Relaxed crystal structures

Mg4HgS5 (R-3m), relaxed in r2SCAN+rVV10:
{"group": "R-3m", "cell": {"a": 3.712, "c": 45.651}, "sites": [["Hg", "3a", 0, 0, 0], ["Mg", "6c", 0, 0, 0.1992], ["Mg", "6c", 0, 0, 0.4023], ["S", "6c", 0, 0, 0.1015], ["S", "6c", 0, 0, 0.2963], ["S", "3b", 0, 0, 0.5]]}
